Relaxed structures from a DFT study of Ni substituting for Ru at the Σ3 (112)[1-10] symmetric tilt grain boundary in CsCl-type RuAl

They can include metastable forms and reference structures, such as a clean host or a free molecule. Learned potentials proposed many of the starting structures, and made any amorphous part.

A periodic cell (Al64NiRu63), relaxed in r2SCAN:
128
Lattice="11.9321 0 0 0 11.9321 0 0 0 11.9321" pbc="T T T"
Ru 2.949 0.001 0.001
Ru 5.965 0 0.001
Ru 8.98 0 0
Ni 11.931 0 0
Ru 11.931 2.95 0.001
Ru 2.978 2.98 0
Ru 5.965 2.983 0.001
Ru 8.951 2.98 0
Ru 2.981 5.966 0.001
Ru 5.965 5.966 0.001
Ru 8.948 5.966 0
Ru 11.931 5.966 0.001
Ru 5.965 8.949 0
Ru 2.978 8.952 0.001
Ru 8.951 8.952 0.001
Ru 11.931 8.983 0
Al 1.492 1.493 1.494
Al 4.47 1.487 1.488
Al 7.46 1.487 1.487
Al 10.436 1.493 1.493
Al 1.485 4.471 1.488
Al 4.472 4.473 1.491
Al 7.458 4.473 1.491
Al 10.443 4.471 1.487
Al 1.486 7.462 1.488
Al 4.472 7.459 1.491
Al 7.458 7.459 1.49
Al 10.444 7.462 1.488
Al 1.491 10.44 1.494
Al 4.47 10.446 1.488
Al 7.46 10.446 1.487
Al 10.437 10.439 1.493
Ru 2.978 0 2.979
Ru 5.965 0 2.984
Ru 8.951 0 2.98
Ru 11.93 0.001 2.951
Ru 2.983 2.985 2.985
Ru 5.965 2.981 2.981
Ru 8.946 2.985 2.985
Ru 11.931 2.98 2.98
Ru 2.979 5.966 2.982
Ru 5.965 5.966 2.982
Ru 8.95 5.966 2.982
Ru 11.931 5.966 2.984
Ru 2.983 8.948 2.985
Ru 8.946 8.948 2.985
Ru 5.965 8.951 2.982
Ru 11.931 8.953 2.98
Al 1.485 1.486 4.472
Al 4.472 1.49 4.473
Al 7.458 1.49 4.474
Al 10.444 1.487 4.472
Al 1.488 4.473 4.474
Al 4.473 4.474 4.476
Al 7.456 4.474 4.476
Al 10.441 4.473 4.474
Al 1.489 7.459 4.474
Al 4.473 7.458 4.476
Al 7.456 7.458 4.476
Al 10.441 7.46 4.474
Al 1.485 10.446 4.471
Al 4.472 10.443 4.473
Al 7.458 10.443 4.474
Al 10.444 10.446 4.472
Ru 2.982 0 5.966
Ru 5.965 0 5.966
Ru 8.947 0 5.967
Ru 11.931 0 5.967
Ru 2.979 2.981 5.966
Ru 5.965 2.981 5.966
Ru 8.95 2.981 5.967
Ru 11.93 2.983 5.966
Ru 2.98 5.966 5.967
Ru 5.965 5.966 5.966
Ru 8.949 5.966 5.966
Ru 11.931 5.966 5.966
Ru 11.931 8.949 5.967
Ru 2.979 8.952 5.966
Ru 5.965 8.951 5.967
Ru 8.95 8.952 5.967
Al 1.486 1.487 7.461
Al 4.471 1.49 7.459
Al 7.457 1.49 7.46
Al 10.444 1.486 7.462
Al 1.488 4.473 7.459
Al 4.473 4.474 7.457
Al 7.456 4.474 7.457
Al 10.441 4.473 7.459
Al 1.488 7.46 7.459
Al 4.473 7.458 7.457
Al 7.456 7.458 7.458
Al 10.441 7.46 7.459
Al 1.486 10.446 7.461
Al 4.471 10.443 7.459
Al 7.458 10.443 7.46
Al 10.444 10.446 7.461
Ru 5.964 0 8.949
Ru 2.983 2.985 8.948
Ru 8.946 2.985 8.948
Ru 11.931 5.966 8.949
Ru 2.983 8.948 8.948
Ru 8.947 8.948 8.948
Ru 0 0 8.982
Ru 2.978 0 8.953
Ru 8.951 0 8.954
Ru 5.964 2.981 8.952
Ru 11.93 2.98 8.953
Ru 2.979 5.966 8.951
Ru 5.965 5.966 8.951
Ru 8.95 5.966 8.951
Ru 5.964 8.952 8.952
Ru 11.931 8.953 8.953
Al 1.492 1.493 10.44
Al 4.469 1.487 10.446
Al 7.46 1.487 10.445
Al 10.438 1.493 10.439
Al 1.486 4.471 10.445
Al 4.471 4.473 10.443
Al 7.457 4.473 10.442
Al 10.444 4.471 10.446
Al 1.486 7.462 10.446
Al 4.471 7.459 10.443
Al 7.457 7.46 10.443
Al 10.444 7.462 10.446
Al 1.493 10.439 10.44
Al 4.469 10.446 10.446
Al 7.46 10.445 10.445
Al 10.437 10.439 10.439

A periodic cell (Al88NiRu87), relaxed in r2SCAN with the first 24 atoms held:
176
Lattice="8.4373 5.1668 0 -8.4373 5.1668 0 0 0 27.0687" pbc="T T T"
Al 1.055 0.953 0
Ru -3.164 3.517 0
Ru 1.055 3.517 0
Ru 5.273 3.517 0
Al -3.164 6.119 0
Al 1.055 6.119 0
Al 5.273 6.119 0
Ru 1.055 8.684 0
Ru -5.273 5.135 1.256
Ru -1.054 5.135 1.256
Ru 3.164 5.135 1.256
Ru 7.382 5.135 1.256
Al -1.054 2.572 1.362
Al 3.164 2.572 1.362
Al -1.055 7.739 1.362
Al 3.164 7.739 1.362
Al -1.054 2.572 25.707
Al 3.164 2.572 25.707
Al -1.055 7.739 25.707
Al 3.164 7.739 25.707
Ru -5.273 5.135 25.813
Ru -1.054 5.135 25.813
Ru 3.164 5.135 25.813
Ru 7.382 5.135 25.813
Ru 1.053 1.681 2.457
Al -3.165 4.27 2.519
Al 1.053 4.27 2.518
Al 5.272 4.27 2.52
Ru -3.165 6.848 2.457
Ru 1.053 6.848 2.457
Ru 5.272 6.848 2.457
Al 1.054 9.437 2.518
Al -1.057 0.879 3.747
Ru -5.275 3.456 3.739
Ru -1.057 3.456 3.74
Ru 3.162 3.456 3.739
Al -5.275 6.045 3.747
Al -1.057 6.045 3.747
Al 3.162 6.045 3.747
Ru -1.055 8.623 3.738
Al -3.166 2.576 4.924
Al 1.053 2.576 4.924
Ru -7.384 5.167 4.933
Ru -3.165 5.167 4.936
Ru 1.054 5.167 4.933
Ru 5.272 5.168 4.936
Al -3.166 7.744 4.921
Al 1.053 7.742 4.923
Ru -1.056 1.746 6.173
Al -5.275 4.33 6.173
Al -1.054 4.331 6.174
Al 3.163 4.33 6.172
Ru -5.273 6.913 6.171
Ru -1.057 6.913 6.17
Ru 3.162 6.912 6.173
Al -1.056 9.497 6.173
Al 1.055 0.855 7.367
Ru -3.164 3.443 7.37
Ru 1.056 3.439 7.37
Ru 5.273 3.443 7.366
Al -3.164 6.024 7.372
Al 1.052 6.022 7.368
Al 5.273 6.026 7.374
Ru 1.053 8.606 7.369
Al -1.059 2.613 8.619
Al 3.167 2.609 8.616
Ru -5.274 5.185 8.609
Ru -1.056 5.185 8.609
Ru 3.163 5.186 8.606
Ru 7.382 5.187 8.606
Al -1.057 7.776 8.616
Al 3.169 7.78 8.619
Ru 1.05 1.733 9.796
Al -3.164 4.315 9.802
Al 1.057 4.312 9.793
Al 5.273 4.305 9.789
Ru -3.164 6.886 9.815
Ru 1.06 6.901 9.797
Ru 5.274 6.906 9.811
Al 1.053 9.478 9.793
Al -1.051 0.915 11.019
Al -5.277 6.087 11.006
Al -1.049 6.087 11.006
Al 3.162 6.082 11.019
Ru -5.265 3.516 11.092
Ru -1.062 3.516 11.092
Ru 3.167 3.5 11.081
Ru -1.057 8.667 11.081
Al -3.164 2.628 12.193
Al 1.052 2.615 12.17
Ni -3.164 5.24 12.191
Al -3.164 7.764 12.178
Al 1.056 7.782 12.17
Ru -7.37 5.218 12.287
Ru 1.042 5.217 12.288
Ru 5.273 5.215 12.274
Ru -1.059 1.665 13.53
Al -5.219 4.231 13.537
Al -1.111 4.23 13.536
Al 3.162 4.222 13.53
Ru -5.235 6.803 13.51
Ru -1.097 6.803 13.51
Ru 3.165 6.832 13.53
Al -1.055 9.388 13.529
Ru -7.375 5.172 14.79
Ru -3.165 5.196 14.779
Ru 1.042 5.172 14.79
Ru 5.271 5.198 14.786
Al -3.164 2.602 14.905
Al 1.071 2.563 14.88
Al 1.038 7.73 14.88
Al -3.164 7.759 14.897
Al -1.052 0.887 16.043
Ru -5.298 3.467 15.986
Ru -1.029 3.468 15.985
Ru 3.163 3.479 15.981
Al -5.262 6.048 16.037
Al -1.068 6.048 16.037
Al 3.159 6.054 16.043
Ru -1.053 8.646 15.98
Al -3.163 4.291 17.23
Ru 1.062 1.699 17.263
Al 1.06 4.277 17.284
Al 5.275 4.281 17.272
Ru -3.165 6.873 17.267
Ru 1.045 6.865 17.263
Ru 5.272 6.874 17.268
Al 1.052 9.444 17.284
Al -1.052 2.587 18.447
Al 3.164 2.588 18.449
Al -1.058 7.755 18.449
Al 3.158 7.753 18.447
Ru -5.27 5.162 18.459
Ru -1.058 5.162 18.459
Ru 3.165 5.165 18.458
Ru 7.382 5.165 18.459
Al 1.056 0.835 19.698
Ru -3.166 3.426 19.683
Ru 1.053 3.419 19.7
Ru 5.272 3.423 19.697
Al -3.164 6.006 19.698
Al 1.054 6.002 19.698
Al 5.273 6.006 19.702
Ru 1.052 8.585 19.7
Ru -1.055 1.729 20.895
Al -5.274 4.313 20.894
Al -1.059 4.313 20.894
Al 3.162 4.315 20.894
Ru -5.273 6.896 20.896
Ru -1.055 6.896 20.896
Ru 3.163 6.896 20.895
Al -1.057 9.481 20.894
Al -3.165 2.565 22.137
Al 1.054 2.562 22.146
Ru -7.384 5.153 22.134
Ru -3.166 5.154 22.133
Ru 1.052 5.153 22.134
Ru 5.271 5.155 22.136
Al -3.164 7.73 22.145
Al 1.054 7.729 22.146
Al -1.057 0.87 23.321
Ru -5.273 3.447 23.329
Ru -1.057 3.447 23.328
Ru 3.164 3.448 23.329
Al -5.276 6.037 23.321
Al -1.058 6.036 23.321
Al 3.161 6.037 23.321
Ru -1.056 8.614 23.328
Al -3.164 4.264 24.55
Al 1.054 4.263 24.549
Al 1.054 9.43 24.55
Ru 1.053 1.674 24.613
Al 5.273 4.264 24.551
Ru -3.166 6.841 24.612
Ru 1.053 6.841 24.613
Ru 5.271 6.843 24.611

A periodic cell (Al88NiRu87), relaxed in r2SCAN with the first 24 atoms held:
176
Lattice="8.4373 5.1668 0 -8.4373 5.1668 0 0 0 27.0687" pbc="T T T"
Al 1.055 0.953 0
Ru -3.164 3.517 0
Ru 1.055 3.517 0
Ru 5.273 3.517 0
Al -3.164 6.119 0
Al 1.055 6.119 0
Al 5.273 6.119 0
Ru 1.055 8.684 0
Ru -5.273 5.135 1.256
Ru -1.054 5.135 1.256
Ru 3.164 5.135 1.256
Ru 7.382 5.135 1.256
Al -1.054 2.572 1.362
Al 3.164 2.572 1.362
Al -1.055 7.739 1.362
Al 3.164 7.739 1.362
Al -1.054 2.572 25.707
Al 3.164 2.572 25.707
Al -1.055 7.739 25.707
Al 3.164 7.739 25.707
Ru -5.273 5.135 25.813
Ru -1.054 5.135 25.813
Ru 3.164 5.135 25.813
Ru 7.382 5.135 25.813
Ru 1.053 1.678 2.457
Al -3.165 4.266 2.518
Al 1.053 4.266 2.518
Al 5.272 4.266 2.518
Ru -3.165 6.844 2.457
Ru 1.053 6.845 2.456
Ru 5.272 6.845 2.457
Al 1.053 9.433 2.518
Al -1.057 0.874 3.747
Ru -5.275 3.452 3.739
Ru -1.057 3.452 3.74
Ru 3.162 3.452 3.739
Al -5.275 6.041 3.747
Al -1.056 6.041 3.747
Al 3.162 6.041 3.747
Ru -1.056 8.618 3.74
Al -3.166 2.569 4.923
Al 1.052 2.569 4.923
Ru -7.384 5.16 4.932
Ru -3.164 5.159 4.933
Ru 1.053 5.16 4.933
Ru 5.272 5.16 4.932
Al -3.166 7.735 4.922
Al 1.054 7.735 4.922
Ru -1.057 1.736 6.172
Al -5.275 4.322 6.171
Al -1.055 4.321 6.176
Al 3.164 4.322 6.171
Ru -5.276 6.904 6.171
Ru -1.056 6.904 6.172
Ru 3.163 6.904 6.172
Al -1.056 9.489 6.174
Al 1.052 0.846 7.367
Ru -3.166 3.431 7.37
Ru 1.056 3.431 7.37
Ru 5.274 3.431 7.368
Al -3.165 6.013 7.366
Al 1.053 6.013 7.366
Al 5.274 6.012 7.367
Ru 1.054 8.598 7.367
Al -1.055 2.598 8.616
Al 3.166 2.598 8.619
Ru -5.274 5.175 8.603
Ru -1.056 5.176 8.613
Ru 3.163 5.174 8.603
Ru 7.382 5.171 8.611
Al -1.054 7.764 8.617
Al 3.162 7.765 8.619
Ru 1.054 1.714 9.8
Al -3.166 4.293 9.794
Al 1.057 4.293 9.794
Al 5.271 4.291 9.791
Ru -3.158 6.88 9.8
Ru 1.049 6.88 9.8
Ru 5.274 6.882 9.8
Al 1.057 9.457 9.791
Al -1.054 0.903 11.024
Al -5.273 6.068 11.018
Al 3.165 6.068 11.019
Ru -5.271 3.49 11.078
Ru -1.054 3.5 11.085
Ru 3.162 3.49 11.078
Al -1.054 6.072 11.053
Ru -1.054 8.644 11.097
Al -3.164 2.593 12.176
Al 1.053 2.592 12.176
Al -3.169 7.755 12.167
Al 1.06 7.755 12.167
Ru -7.383 5.188 12.276
Ru -3.156 5.202 12.28
Ru 1.046 5.201 12.28
Ru 5.273 5.188 12.275
Ru -1.057 1.665 13.534
Al -5.271 4.232 13.533
Al -1.057 4.249 13.534
Al 3.16 4.232 13.533
Ru -5.27 6.836 13.534
Ni -1.058 6.849 13.533
Ru 3.156 6.836 13.534
Al -1.057 9.401 13.533
Ru -7.385 5.193 14.791
Ru -3.157 5.207 14.787
Ru 1.044 5.207 14.785
Ru 5.271 5.193 14.791
Al -3.163 2.597 14.89
Al 1.054 2.598 14.89
Al -3.169 7.76 14.9
Al 1.06 7.76 14.9
Al -1.056 0.907 16.044
Ru -5.27 3.494 15.989
Ru -1.054 3.504 15.981
Ru 3.162 3.494 15.988
Al -5.275 6.072 16.05
Al -1.056 6.076 16.014
Al 3.164 6.072 16.049
Ru -1.054 8.649 15.97
Ru 1.053 1.719 17.267
Al -3.165 4.298 17.273
Al 1.058 4.298 17.273
Al 5.272 4.295 17.276
Ru -3.159 6.885 17.266
Ru 1.048 6.885 17.267
Ru 5.273 6.886 17.267
Al 1.059 9.462 17.276
Al 3.165 2.601 18.449
Al 3.16 7.768 18.449
Al -1.056 2.601 18.451
Ru -5.272 5.178 18.465
Ru -1.054 5.18 18.454
Ru 3.164 5.178 18.464
Ru 7.383 5.175 18.457
Al -1.056 7.768 18.45
Al 1.053 0.849 19.7
Ru -3.167 3.433 19.698
Ru 1.054 3.433 19.697
Ru 5.272 3.433 19.699
Al -3.163 6.016 19.701
Al 1.054 6.016 19.702
Al 5.275 6.015 19.7
Ru 1.052 8.6 19.7
Ru -1.055 1.738 20.896
Al -5.276 4.324 20.897
Al -1.057 4.324 20.892
Al 3.162 4.324 20.896
Ru -5.274 6.906 20.897
Ru -1.055 6.906 20.896
Ru 3.164 6.906 20.897
Al -1.057 9.491 20.894
Al -3.164 2.57 22.145
Al 1.054 2.57 22.145
Ru -7.385 5.161 22.136
Ru -3.166 5.16 22.135
Ru 1.052 5.161 22.135
Ru 5.271 5.161 22.136
Al -3.165 7.736 22.146
Al 1.055 7.736 22.146
Al -1.058 0.875 23.321
Ru -5.274 3.452 23.33
Ru -1.055 3.452 23.329
Ru 3.163 3.452 23.33
Al -5.276 6.041 23.321
Al -1.058 6.042 23.321
Al 3.161 6.042 23.321
Ru -1.055 8.618 23.329
Ru 1.053 1.678 24.613
Al -3.164 4.266 24.551
Al 1.054 4.266 24.55
Al 5.273 4.266 24.55
Ru -3.166 6.844 24.613
Ru 1.053 6.844 24.613
Ru 5.271 6.844 24.612
Al 1.054 9.433 24.55

A periodic cell (Al88NiRu87), relaxed in r2SCAN with the first 24 atoms held:
176
Lattice="8.4373 5.1668 0 -8.4373 5.1668 0 0 0 27.0687" pbc="T T T"
Al 1.055 0.953 0
Ru -3.164 3.517 0
Ru 1.055 3.517 0
Ru 5.273 3.517 0
Al -3.164 6.119 0
Al 1.055 6.119 0
Al 5.273 6.119 0
Ru 1.055 8.684 0
Ru -5.273 5.135 1.256
Ru -1.054 5.135 1.256
Ru 3.164 5.135 1.256
Ru 7.382 5.135 1.256
Al -1.054 2.572 1.362
Al 3.164 2.572 1.362
Al -1.055 7.739 1.362
Al 3.164 7.739 1.362
Al -1.054 2.572 25.707
Al 3.164 2.572 25.707
Al -1.055 7.739 25.707
Al 3.164 7.739 25.707
Ru -5.273 5.135 25.813
Ru -1.054 5.135 25.813
Ru 3.164 5.135 25.813
Ru 7.382 5.135 25.813
Ru 1.053 1.677 2.457
Al -3.164 4.266 2.518
Al 1.052 4.266 2.518
Al 5.271 4.266 2.519
Ru -3.167 6.845 2.457
Ru 1.054 6.845 2.457
Ru 5.272 6.844 2.457
Al 1.053 9.433 2.518
Al -1.057 0.874 3.749
Ru -1.056 3.448 3.741
Ru -5.274 3.451 3.74
Ru 3.161 3.451 3.74
Al -5.276 6.04 3.747
Al -1.057 6.037 3.74
Al 3.163 6.04 3.747
Ru -1.056 8.617 3.741
Al -3.163 2.567 4.924
Al 1.05 2.567 4.924
Ru -7.384 5.159 4.933
Ru -3.166 5.159 4.933
Ru 1.054 5.159 4.932
Ru 5.272 5.159 4.933
Al -3.168 7.736 4.924
Al 1.056 7.736 4.925
Ru -1.056 1.73 6.176
Al -5.276 4.32 6.173
Al -1.055 4.315 6.173
Al 3.165 4.32 6.173
Ru -5.276 6.901 6.171
Ru -1.056 6.898 6.158
Ru 3.164 6.901 6.172
Al -1.055 9.485 6.179
Al 1.052 0.842 7.372
Ru -3.165 3.429 7.368
Ru 1.056 3.429 7.368
Ru 5.272 3.432 7.372
Al -3.16 6.016 7.367
Al 1.049 6.015 7.366
Al 5.275 6.009 7.372
Ru 1.055 8.598 7.373
Al -1.055 2.591 8.616
Al 3.166 2.599 8.617
Ru -5.264 5.178 8.603
Ru -1.055 5.172 8.605
Ru 3.154 5.178 8.603
Ru 7.382 5.152 8.634
Al -1.055 7.754 8.588
Al 3.163 7.767 8.617
Ru 1.052 1.713 9.8
Al -3.164 4.294 9.792
Al 1.055 4.294 9.793
Al 5.264 4.298 9.785
Ru -3.142 6.9 9.806
Ru 1.033 6.9 9.806
Ru 5.275 6.88 9.8
Al 1.065 9.464 9.785
Al -1.055 0.9 11.022
Al -5.271 6.064 11.017
Al -1.054 6.051 11.016
Al 3.162 6.064 11.017
Ru -5.279 3.485 11.076
Ru -1.055 3.486 11.08
Ru 3.17 3.485 11.076
Ni -1.055 8.643 11.055
Al -3.166 2.59 12.174
Al 1.055 2.591 12.174
Ru -7.407 5.171 12.242
Ru 5.295 5.17 12.243
Al -3.16 7.762 12.171
Al 1.049 7.763 12.17
Ru -3.16 5.205 12.274
Ru 1.049 5.205 12.274
Ru -1.057 1.659 13.531
Al -5.287 4.221 13.526
Al -1.057 4.238 13.536
Al 3.172 4.221 13.526
Ru -5.293 6.814 13.53
Ru 3.179 6.814 13.529
Ru -1.057 6.862 13.499
Al -1.057 9.406 13.519
Ru -7.391 5.207 14.798
Ru -3.175 5.208 14.791
Ru 1.059 5.208 14.792
Ru 5.275 5.207 14.798
Al -3.159 2.603 14.893
Al 1.05 2.603 14.893
Al -3.17 7.774 14.884
Al 1.061 7.774 14.884
Al -1.057 0.909 16.047
Ru -5.269 3.495 15.983
Ru -1.054 3.502 15.985
Ru 3.161 3.495 15.983
Al -5.283 6.074 16.048
Al -1.057 6.077 16.026
Al 3.17 6.074 16.048
Ru -1.054 8.661 15.978
Ru 1.051 1.724 17.271
Al -3.163 4.299 17.278
Al 1.056 4.299 17.278
Al 5.274 4.3 17.27
Ru -3.165 6.887 17.262
Ru 1.052 6.888 17.262
Ru 5.274 6.891 17.271
Al 1.057 9.467 17.27
Al 3.164 2.604 18.45
Al -1.057 7.771 18.447
Al 3.16 7.77 18.45
Al -1.057 2.606 18.454
Ru -5.274 5.179 18.462
Ru -1.054 5.184 18.457
Ru 3.165 5.179 18.461
Ru 7.383 5.179 18.459
Al 1.054 0.85 19.702
Ru -3.167 3.435 19.7
Ru 1.054 3.435 19.7
Ru 5.272 3.435 19.696
Al -3.164 6.018 19.7
Al 1.055 6.017 19.7
Al 5.274 6.016 19.702
Ru 1.052 8.601 19.696
Ru -1.055 1.74 20.897
Al -5.277 4.325 20.896
Al -1.057 4.326 20.893
Al 3.163 4.325 20.896
Ru -5.273 6.907 20.897
Ru -1.054 6.907 20.896
Ru 3.164 6.907 20.897
Al -1.057 9.491 20.895
Al -3.164 2.571 22.146
Al 1.055 2.571 22.146
Ru -7.385 5.162 22.136
Ru -3.166 5.162 22.135
Ru 1.053 5.162 22.135
Ru 5.271 5.161 22.136
Al -3.164 7.738 22.144
Al 1.055 7.738 22.144
Al -1.058 0.875 23.322
Ru -5.274 3.453 23.33
Ru -1.055 3.453 23.329
Ru 3.164 3.453 23.33
Al -5.276 6.042 23.321
Al -1.058 6.042 23.321
Al 3.161 6.042 23.321
Ru -1.055 8.619 23.329
Ru 1.053 1.678 24.613
Al -3.164 4.267 24.55
Al 1.054 4.267 24.55
Al 5.273 4.267 24.55
Ru -3.166 6.845 24.613
Ru 1.053 6.845 24.613
Ru 5.272 6.845 24.613
Al 1.054 9.434 24.55
